Relaxed structures: Pm-3m SrTiO3(110) on Pnma LaGaO3(100)

2 cells of SrTiO3(110) on 1 of LaGaO3(100), with [1-10] along [001]; the film is strained by −0.1% and −0.4% in the plane and +0.3% along its normal. The learned potential PET-MAD placed the film on the substrate, for up to three pairs of terminations. DFT then relaxed up to 6 Å on each side of the interface, with the rest of the substrate held and the rest of the film rigid, and the same atoms of each slab alone.

The interface (14 Ga, 14 La, 84 O, 14 Sr and 14 Ti atoms), relaxed in r2SCAN+rVV10:
140
Lattice="5.5103 0 0 0 7.7711 0 0 0 51.2" pbc="T T F"
O 1.032 3.967 6.688
O 1.028 7.688 6.688
La 0.16 1.944 7.534
O 3.164 5.83 7.54
O 2.596 1.939 7.716
Ga 2.615 3.963 7.729
Ga 2.613 7.696 7.728
La 0.061 5.83 7.75
O 4.293 0.219 8.789
O 4.291 3.667 8.785
O 1.589 4.148 9.322
O 1.587 7.505 9.321
La 2.841 1.942 10.243
O 0.347 1.943 10.385
Ga 5.508 3.898 10.403
O 5.153 5.828 10.394
Ga 5.508 7.759 10.404
La 2.749 5.828 10.597
O 4.005 0.286 11.648
O 4.006 3.598 11.648
O 1.233 4.173 11.949
O 1.233 7.484 11.949
La 5.482 1.943 13.053
O 3.137 5.828 13.126
Ga 2.755 0 13.175
O 2.374 1.943 13.225
Ga 2.755 3.886 13.175
La 0.028 5.828 13.297
O 4.277 0.287 14.401
O 4.277 3.599 14.401
O 1.522 4.173 14.695
O 1.522 7.484 14.695
La 2.784 1.943 15.799
Ga 0 0 15.921
Ga 0 3.886 15.921
O 5.129 5.828 15.871
O 0.382 1.943 15.97
La 2.727 5.828 16.042
O 3.988 0.287 17.147
O 3.988 3.599 17.147
O 1.233 4.173 17.44
O 1.233 7.484 17.44
La 5.482 1.943 18.544
O 3.137 5.828 18.616
Ga 2.755 0 18.666
O 2.374 1.943 18.716
Ga 2.755 3.886 18.666
La 0.028 5.828 18.788
O 4.256 0.282 19.912
O 4.255 3.603 19.913
O 1.506 4.173 20.157
O 1.506 7.484 20.158
La 2.79 1.942 21.327
Ga 0.009 0.008 21.397
O 0.378 1.942 21.45
Ga 0.01 3.877 21.396
O 5.145 5.828 21.375
La 2.729 5.829 21.506
O 4.048 0.269 22.677
O 4.051 3.615 22.679
O 1.279 4.164 22.869
O 1.277 7.492 22.871
Ga 2.75 0.011 24.148
O 2.404 1.942 24.108
La 5.5 1.942 24.056
Ga 2.749 3.872 24.147
O 3.094 5.828 24.092
La 0.006 5.827 24.172
O 4.231 0.206 25.425
O 4.228 3.679 25.428
O 1.401 4.08 25.56
O 1.404 7.575 25.563
Sr 2.773 1.938 26.839
O 5.296 5.828 26.83
Ti 0.013 0.003 26.876
O 0.205 1.942 26.87
Ti 0.012 3.874 26.875
Sr 2.751 5.823 26.9
O 4.095 0.103 28.217
O 4.098 3.783 28.218
O 1.333 3.999 28.298
O 1.329 7.659 28.299
O 2.653 1.944 29.627
Sr 5.507 1.936 29.636
Ti 2.75 3.87 29.628
O 2.857 5.83 29.631
Ti 2.751 7.76 29.628
Sr 5.504 5.822 29.652
O 4.149 0.036 30.994
O 4.149 3.848 30.994
O 1.398 3.919 31.033
O 1.398 7.737 31.032
O 0.001 1.94 32.39
Sr 2.756 1.94 32.39
Ti 0.001 3.883 32.39
O 0.001 5.826 32.39
Sr 2.756 5.826 32.39
Ti 0.001 7.769 32.39
O 1.378 3.883 33.774
O 4.133 3.883 33.774
O 1.378 7.769 33.774
O 4.133 7.769 33.774
Sr 0.001 1.94 35.157
O 2.756 1.94 35.157
Ti 2.756 3.883 35.157
Sr 0.001 5.826 35.157
O 2.756 5.826 35.157
Ti 2.756 7.769 35.157
O 1.378 3.883 36.541
O 4.133 3.883 36.541
O 1.378 7.769 36.541
O 4.133 7.769 36.541
O 0.001 1.94 37.924
Sr 2.756 1.94 37.924
Ti 0.001 3.883 37.924
O 0.001 5.826 37.924
Sr 2.756 5.826 37.924
Ti 0.001 7.769 37.924
O 1.378 3.883 39.308
O 4.133 3.883 39.308
O 1.378 7.769 39.308
O 4.133 7.769 39.308
Sr 0.032 1.94 40.656
O 2.74 1.942 40.693
Ti 2.82 3.883 40.702
Sr 0.032 5.825 40.656
O 2.74 5.827 40.693
Ti 2.82 7.769 40.702
O 1.213 3.883 41.938
O 1.213 7.768 41.938
O 3.969 -0.001 42.183
O 3.969 3.885 42.183
Sr 2.84 1.942 43.428
Sr 2.84 5.828 43.428
Ti 0.279 0 43.489
Ti 0.279 3.885 43.489
O 5.352 1.942 43.622
O 5.352 5.828 43.622
O 1.684 3.883 44.517
O 1.684 7.769 44.517

The strained slab of Pm-3m SrTiO3(110) alone (42 O, 14 Sr and 14 Ti atoms), relaxed in r2SCAN+rVV10:
70
Lattice="5.5103 0 0 0 7.7711 0 0 0 32" pbc="T T F"
O 1.627 3.882 6.659
O 1.627 7.768 6.659
O 5.314 1.94 7.567
O 5.313 5.825 7.566
Sr 2.787 1.94 7.711
Ti 0.223 3.883 7.69
Sr 2.787 5.825 7.712
Ti 0.223 7.768 7.69
O 3.912 3.883 8.942
O 3.912 7.768 8.942
O 1.156 3.883 9.247
O 1.156 7.767 9.247
Ti 2.79 3.882 10.445
Ti 2.79 7.767 10.446
O 2.703 1.94 10.453
Sr 5.508 1.94 10.5
O 2.704 5.825 10.454
Sr 5.508 5.825 10.5
O 4.146 3.882 11.787
O 4.146 7.768 11.787
O 1.388 3.882 11.897
O 1.388 7.768 11.897
O 0 1.939 13.224
Sr 2.755 1.939 13.224
Ti 0 3.882 13.224
O 0 5.825 13.224
Sr 2.755 5.825 13.224
Ti 0 7.768 13.224
O 1.378 3.882 14.607
O 4.133 3.882 14.607
O 1.378 7.768 14.607
O 4.133 7.768 14.607
Sr 0 1.939 15.991
O 2.755 1.939 15.991
Ti 2.755 3.882 15.991
Sr 0 5.825 15.991
O 2.755 5.825 15.991
Ti 2.755 7.768 15.991
O 1.378 3.882 17.375
O 4.133 3.882 17.375
O 1.378 7.768 17.375
O 4.133 7.768 17.375
O 0 1.939 18.758
Sr 2.755 1.939 18.758
Ti 0 3.882 18.758
O 0 5.825 18.758
Sr 2.755 5.825 18.758
Ti 0 7.768 18.758
O 1.378 3.882 20.142
O 4.133 3.882 20.142
O 1.378 7.768 20.142
O 4.133 7.768 20.142
Sr 0.031 1.938 21.49
O 2.739 1.94 21.526
Ti 2.819 3.882 21.536
Sr 0.031 5.824 21.49
O 2.739 5.826 21.526
Ti 2.819 7.768 21.536
O 1.212 3.882 22.772
O 1.212 7.767 22.772
O 3.969 3.884 23.017
O 3.969 7.769 23.017
Sr 2.839 1.941 24.262
Ti 0.278 3.884 24.323
Sr 2.839 5.827 24.262
Ti 0.278 7.77 24.323
O 5.351 1.941 24.456
O 5.351 5.827 24.456
O 1.683 3.882 25.351
O 1.683 7.768 25.351

The interface (14 Ga, 14 La, 84 O, 14 Sr and 14 Ti atoms), relaxed in r2SCAN+rVV10:
140
Lattice="5.5103 0 0 0 7.7711 0 0 0 51.2" pbc="T T F"
O 1.026 3.901 6.711
O 4.745 7.749 6.665
O 2.537 1.768 7.618
Ga 3.117 7.728 7.647
La 0.128 1.846 7.693
Ga 2.582 3.889 7.73
La 0.034 5.755 7.747
O 2.949 5.832 7.657
O 4.255 3.638 8.675
O 1.3 7.517 9.046
O 4.018 0.18 9.269
O 1.591 4.049 9.359
O 0.307 1.94 10.444
La 2.779 1.924 10.352
O 5.134 5.769 10.39
Ga 0.008 3.883 10.473
La 2.716 5.895 10.506
Ga 5.49 7.729 10.462
O 3.98 3.593 11.644
O 4.046 0.281 11.793
O 1.233 4.173 11.973
O 1.233 7.484 11.973
La 5.482 1.943 13.077
O 3.137 5.828 13.149
Ga 2.755 0 13.199
O 2.374 1.943 13.248
Ga 2.755 3.886 13.199
La 0.028 5.828 13.32
O 4.277 0.287 14.425
O 4.277 3.599 14.425
O 1.522 4.173 14.718
O 1.522 7.484 14.718
La 2.784 1.943 15.822
Ga 0 0 15.944
Ga 0 3.886 15.944
O 5.129 5.828 15.894
O 0.382 1.943 15.994
La 2.727 5.828 16.066
O 3.988 0.287 17.17
O 3.988 3.599 17.17
O 1.233 4.173 17.463
O 1.233 7.484 17.463
La 5.482 1.943 18.568
O 3.137 5.828 18.64
Ga 2.755 0 18.689
O 2.374 1.943 18.739
Ga 2.755 3.886 18.689
La 0.028 5.828 18.811
O 4.258 0.283 19.933
O 4.256 3.602 19.934
O 1.507 4.17 20.181
O 1.508 7.486 20.183
La 2.789 1.942 21.35
Ga 0.008 0.006 21.42
Ga 0.009 3.877 21.419
O 5.144 5.827 21.394
O 0.376 1.941 21.478
La 2.728 5.828 21.531
O 4.044 0.264 22.696
O 4.048 3.62 22.7
O 1.276 4.167 22.894
O 1.272 7.488 22.898
O 2.401 1.941 24.122
La 5.5 1.941 24.077
O 3.091 5.827 24.123
Ga 2.747 0.011 24.171
Ga 2.747 3.871 24.171
La 0.003 5.824 24.197
O 4.231 0.21 25.446
O 4.228 3.671 25.448
O 1.4 4.071 25.587
O 1.404 7.582 25.59
O 5.291 5.826 26.844
Ti 0.008 0.005 26.898
O 0.199 1.94 26.905
Sr 2.769 1.939 26.862
Ti 0.006 3.875 26.9
Sr 2.746 5.825 26.925
O 4.087 0.093 28.237
O 4.089 3.786 28.238
O 1.323 4.002 28.324
O 1.321 7.649 28.326
O 2.646 1.939 29.644
Ti 2.742 0 29.651
Sr 5.499 1.939 29.66
Ti 2.742 3.883 29.652
O 2.852 5.824 29.66
Sr 5.495 5.826 29.676
O 4.144 0.035 31.016
O 4.143 3.843 31.017
O 1.393 3.914 31.057
O 1.394 7.735 31.058
Sr 2.749 1.939 32.413
O 5.504 1.939 32.413
Ti 5.504 3.882 32.413
Sr 2.749 5.825 32.413
O 5.504 5.825 32.413
Ti 5.504 7.767 32.413
O 1.372 3.882 33.797
O 4.127 3.882 33.797
O 1.372 7.767 33.797
O 4.127 7.767 33.797
O 2.749 1.939 35.181
Sr 5.504 1.939 35.181
Ti 2.749 3.882 35.181
O 2.749 5.825 35.181
Sr 5.504 5.825 35.181
Ti 2.749 7.767 35.181
O 1.372 3.882 36.564
O 4.127 3.882 36.564
O 1.372 7.767 36.564
O 4.127 7.767 36.564
Sr 2.749 1.939 37.948
O 5.504 1.939 37.948
Ti 5.504 3.882 37.948
Sr 2.749 5.825 37.948
O 5.504 5.825 37.948
Ti 5.504 7.767 37.948
O 1.372 3.882 39.331
O 4.127 3.882 39.331
O 1.372 7.767 39.331
O 4.127 7.767 39.331
Sr 0.025 1.938 40.68
O 2.733 1.94 40.716
Ti 2.813 3.882 40.725
Sr 0.025 5.824 40.68
O 2.733 5.826 40.716
Ti 2.813 7.767 40.725
O 1.206 3.881 41.962
O 1.206 7.767 41.962
O 3.963 3.883 42.206
O 3.963 7.769 42.206
Sr 2.833 1.941 43.452
Ti 0.272 3.884 43.513
Sr 2.833 5.827 43.452
Ti 0.272 7.769 43.513
O 5.345 1.941 43.645
O 5.345 5.826 43.645
O 1.677 3.882 44.541
O 1.677 7.767 44.541
